Relaxed surfaces of LaSnGaO5 (Pbam)

Miller indices refer to the conventional cell with roughly a = 7.8 Å, b = 8.8 Å, c = 6.0 Å. A slab's termination, or an adsorbate's site, needn't be the most stable one. Unless it was free, the lattice is the bulk crystal's, which may come from another functional.

A (100) slab (8 Ga, 8 La, 40 O and 8 Sn atoms), relaxed in r2SCAN:
64
Lattice="6.0692 0 0 0 8.9204 0 0 0 29.7121" pbc="T T F"
O 0 3.78 7.85
O 3.035 3.796 7.831
La 0 1.523 8.342
O 1.573 6.457 8.5
O 4.496 6.457 8.5
Ga 3.035 7.575 8.629
O 1.766 0.074 8.982
O 4.303 0.074 8.982
Sn 1.57 4.473 8.988
Sn 4.5 4.473 8.988
Ga 3.035 1.35 9.891
O 1.518 2.541 9.928
O 4.551 2.541 9.928
La 0 7.346 10.137
O 0 4.919 10.303
O 3.035 5.004 10.382
O 0 0.511 11.628
O 3.035 0.592 11.617
La 0 3.018 11.936
Ga 3.035 5.693 12.113
O 1.543 7.01 12.127
O 4.526 7.01 12.127
Sn 1.557 0.004 12.906
Sn 4.512 0.004 12.906
O 1.738 4.481 12.982
O 4.331 4.481 12.982
O 1.555 1.906 13.701
O 4.515 1.906 13.701
Ga 3.035 3.218 13.757
La 0 5.968 13.965
O 3.035 8.265 14.159
O 0 8.433 14.178
O 0 3.973 15.534
O 3.035 3.804 15.554
La 0 1.508 15.748
O 1.555 6.366 16.011
O 4.515 6.366 16.011
Ga 3.035 7.678 15.955
O 1.738 0.02 16.73
O 4.331 0.02 16.73
Sn 1.557 4.464 16.806
Sn 4.512 4.464 16.806
Ga 3.035 1.233 17.599
O 1.543 2.55 17.585
O 4.526 2.55 17.585
La 0 7.478 17.777
O 0 4.971 18.084
O 3.035 5.052 18.095
O 3.035 0.544 19.33
O 0 0.459 19.409
La 0 2.886 19.575
Ga 3.035 5.81 19.821
O 1.518 7.001 19.784
O 4.551 7.001 19.784
Sn 1.57 0.013 20.724
Sn 4.5 0.013 20.724
O 1.766 4.534 20.73
O 4.303 4.534 20.73
Ga 3.035 3.115 21.083
O 1.573 1.997 21.212
O 4.496 1.997 21.212
La 0 5.983 21.37
O 0 8.241 21.862
O 3.035 8.256 21.881

A (201) slab (16 Ga, 16 La, 80 O and 16 Sn atoms), relaxed in r2SCAN:
128
Lattice="8.9204 0 0 0 14.3683 0 0 0 28.324" pbc="T T F"
O 1.931 4.757 7.943
O 2.529 11.941 7.943
O 8.294 6.214 8.146
O 5.087 13.398 8.146
O 0.472 2.463 8.551
La 2.911 2.665 8.627
Sn 8.908 4.378 8.557
O 3.988 9.647 8.551
La 1.549 9.849 8.627
Sn 4.473 11.562 8.557
O 4.355 4.617 8.78
O 0.105 11.801 8.78
Ga 3.025 5.949 8.941
Ga 1.435 13.133 8.941
O 2.611 0.222 9.348
O 1.849 7.406 9.348
O 7.091 3.897 9.377
O 6.289 11.081 9.377
O 5.037 1.732 9.755
O 8.343 8.916 9.755
Ga 5.753 5.172 9.934
Sn 8.832 6.917 9.948
Ga 7.627 12.356 9.934
Sn 4.549 14.101 9.948
O 4.335 6.835 10.041
O 0.126 14.019 10.041
La 7.571 1.625 10.059
La 5.809 8.809 10.059
O 0.739 5.049 10.384
O 3.721 12.233 10.384
O 6.94 6.52 10.685
O 6.441 13.704 10.685
O 2.615 2.799 11.009
O 1.846 9.983 11.009
O 5.13 4.291 11.5
O 8.25 11.475 11.5
Sn 4.547 2.357 11.683
Sn 8.833 9.541 11.683
La 1.582 0.509 11.824
La 2.878 7.694 11.824
O 4.043 0.372 11.892
O 0.09 2.507 11.885
Ga 1.273 4.063 11.881
O 0.418 7.557 11.892
O 4.371 9.691 11.885
Ga 3.188 11.247 11.881
O 6.441 1.924 12.38
O 6.939 9.108 12.38
O 2.549 5.27 12.705
O 1.911 12.454 12.705
O 4.941 6.829 13.086
O 8.439 14.013 13.086
Ga 7.701 3.16 13.243
La 7.417 6.682 13.248
Ga 5.68 10.345 13.243
La 5.964 13.866 13.248
O 8.919 4.696 13.259
Sn 4.456 4.823 13.336
O 4.461 11.881 13.259
Sn 0.004 12.007 13.336
O 3.83 2.88 13.549
O 0.63 10.064 13.549
O 6.375 4.414 14.008
O 7.006 11.598 14.008
O 1.915 0.684 14.316
O 2.545 7.868 14.316
O 8.29 2.218 14.775
O 5.091 9.402 14.775
Sn 8.916 0.275 14.988
Sn 4.464 7.459 14.988
O 4.459 0.402 15.065
Ga 3.241 1.938 15.081
La 1.504 5.601 15.076
O 0.001 7.586 15.065
Ga 1.22 9.122 15.081
La 2.957 12.785 15.076
O 3.979 5.453 15.238
O 0.481 12.637 15.238
O 6.371 7.012 15.619
O 7.01 14.196 15.619
O 1.981 3.174 15.944
O 2.479 10.358 15.944
Ga 5.733 1.035 16.443
O 4.55 2.591 16.439
O 8.503 4.726 16.432
Ga 7.648 8.22 16.443
O 8.831 9.775 16.439
O 4.878 11.91 16.432
La 6.042 4.589 16.5
La 7.339 11.773 16.5
Sn 0.087 2.742 16.641
Sn 4.373 9.926 16.641
O 0.67 0.808 16.824
O 3.79 7.992 16.824
O 7.075 2.3 17.315
O 6.306 9.484 17.315
O 1.981 5.762 17.639
O 2.48 12.947 17.639
O 5.2 0.049 17.94
O 8.181 7.233 17.94
La 3.111 3.473 18.265
O 4.586 5.447 18.283
La 1.349 10.657 18.265
O 8.795 12.631 18.283
Sn 0.089 5.365 18.376
Ga 3.167 7.11 18.39
Sn 4.372 12.55 18.376
Ga 1.293 14.294 18.39
O 0.577 3.367 18.569
O 3.883 10.551 18.569
O 2.631 1.201 18.947
O 1.829 8.385 18.947
O 7.071 4.876 18.976
O 6.31 12.06 18.976
Ga 5.895 6.334 19.383
Ga 7.485 13.518 19.383
O 8.815 0.481 19.544
O 4.566 7.665 19.544
La 7.371 2.433 19.697
La 6.009 9.618 19.697
Sn 4.448 0.72 19.768
O 4.932 2.636 19.773
Sn 0.013 7.905 19.768
O 8.449 9.82 19.773
O 0.627 6.068 20.178
O 3.833 13.252 20.178
O 6.391 0.341 20.381
O 6.989 7.525 20.381

A (110) slab (8 Ga, 8 La, 40 O and 8 Sn atoms), relaxed in r2SCAN with the first 24 atoms held:
64
Lattice="6.0692 0 0 0 11.7761 0 0 0 27.2872" pbc="T T F"
O 1.544 0.719 11.513
O 4.525 0.719 11.513
La 0 5.936 12.361
Ga 3.035 11.516 12.364
O 1.743 4.15 12.578
O 4.326 4.15 12.578
O 1.743 10.038 12.578
O 4.326 10.038 12.578
La 0 2.364 12.795
Ga 3.035 8.56 12.792
O 1.544 7.581 13.644
O 4.525 7.581 13.644
Ga 3.035 3.72 14.009
O 3.035 0.448 14.114
O 0 0.32 14.202
La 0 9.56 14.313
O 1.544 2.734 14.851
O 4.525 2.734 14.851
O 0 5.452 14.854
O 3.035 5.346 14.967
Sn 1.558 0.771 15.49
Sn 4.511 0.771 15.49
Sn 1.558 6.659 15.49
Sn 4.511 6.659 15.49
O 1.155 2.918 7.942
O 3.057 7.276 8.316
O 0.031 7.046 8.376
La 0.058 4.69 8.589
O 3.023 0.484 8.852
Ga 3.053 10.422 8.883
O 5.987 0.484 9.065
O 1.519 9.641 9.2
O 4.579 9.634 9.218
Sn 1.455 1.745 9.5
Sn 1.577 7.566 9.591
Sn 4.536 7.558 9.593
Sn 4.507 1.601 9.77
O 3.074 2.964 10.02
O 1.556 5.535 10.291
O 4.537 5.558 10.318
O 5.969 2.902 10.355
O 0.021 7.963 10.921
La 0.034 10.529 10.901
O 3.046 7.862 11.045
Ga 3.054 4.59 11.124
O 0.004 7.853 16.123
O 3.013 7.962 16.063
O 1.535 10.598 16.152
O 4.49 10.614 16.185
O 0.003 1.226 16.79
O 3.03 1.209 16.793
La 0.126 3.695 16.757
Ga 2.901 9.552 17.147
O 1.579 5.749 17.385
O 4.536 5.841 17.37
Ga 3.104 4.685 17.847
O 4.48 3.458 18.281
La 5.731 11.054 18.267
O 1.959 3.264 18.358
O 4.4 9.111 18.362
O 1.426 9.184 18.409
Ga 3.37 1.973 18.482
La 6.031 7.551 18.503
O 4.165 0.589 19.268

A (011) slab (12 Ga, 12 La, 60 O and 12 Sn atoms), relaxed in r2SCAN:
96
Lattice="7.688 0 0 0 10.7893 0 0 0 30.3704" pbc="T T F"
O 7.126 7.922 7.625
O 7.482 0.581 7.727
O 5.031 6.064 7.867
O 4.391 2.955 7.995
Ga 6.696 6.366 8.547
Sn 7.386 9.623 8.496
La 2.761 1.277 8.697
Sn 3.957 4.746 8.792
O 7.531 4.709 8.846
La 6.671 2.469 9.232
O 3.696 9.905 9.202
Ga 2.967 8.268 9.742
O 1.171 8.814 9.705
O 2.553 3.575 9.85
O 2.972 6.392 9.762
O 0.99 1.104 10.079
O 6.376 9.8 10.289
O 4.608 1.407 10.372
O 6.81 6.903 10.408
O 5.11 4.326 10.457
Ga 4.641 10.314 10.9
La 0.925 5.112 10.952
Sn 3.824 3.075 11.423
O 3.833 8.536 11.39
Sn 7.649 8.558 11.35
O 7.598 2.961 11.589
La 4.855 6.325 11.895
Ga 0.813 1.243 11.95
O 2.6 1.735 12.341
O 1.248 7.251 12.34
O 0.723 10.107 12.436
O 3.032 4.655 12.509
O 4.661 10.608 12.827
O 6.874 5.193 12.906
O 6.413 8.068 12.95
O 5.084 2.784 13.025
Ga 6.869 3.278 13.373
La 2.817 8.851 13.58
O 0.016 1.539 13.751
Sn 3.854 1.417 13.891
Sn 0.011 6.769 13.94
O 3.836 6.659 14.127
La 6.688 10.091 14.353
Ga 3.024 4.892 14.47
O 1.245 5.399 14.827
O 2.576 0.14 14.906
O 3.06 2.991 14.984
O 0.807 8.349 15.016
O 6.881 3.534 15.354
O 4.628 8.892 15.387
O 5.112 0.954 15.464
O 6.443 6.484 15.544
Ga 4.664 6.991 15.9
La 1 1.792 16.018
O 3.852 5.224 16.244
Sn 7.677 5.114 16.43
Sn 3.834 10.466 16.479
O 7.672 10.344 16.619
La 4.871 3.032 16.791
Ga 0.819 8.606 16.997
O 2.604 9.099 17.346
O 1.275 3.816 17.421
O 3.027 1.275 17.544
O 0.814 6.69 17.465
O 6.965 1.777 17.935
O 4.656 7.228 17.861
O 6.44 4.632 18.03
O 5.088 10.148 18.03
Ga 6.875 10.64 18.42
La 2.833 5.558 18.475
O 0.09 8.922 18.782
Sn 3.863 8.808 18.947
Sn 0.039 3.326 19.02
O 3.855 3.348 18.98
La 6.763 6.772 19.419
Ga 3.047 1.569 19.47
O 2.578 7.558 19.913
O 0.878 4.98 19.962
O 3.08 10.476 19.998
O 1.312 2.083 20.082
O 6.698 10.78 20.292
O 5.135 8.308 20.521
Ga 4.721 3.616 20.629
O 4.716 5.492 20.609
O 6.517 3.069 20.665
La 1.017 9.414 21.139
O 3.992 1.978 21.169
O 0.157 7.175 21.525
Sn 3.731 7.137 21.578
La 4.927 10.606 21.673
Ga 0.992 5.518 21.824
Sn 0.302 2.261 21.874
O 3.297 8.928 22.375
O 2.657 5.819 22.503
O 0.205 0.513 22.643
O 0.562 3.961 22.745
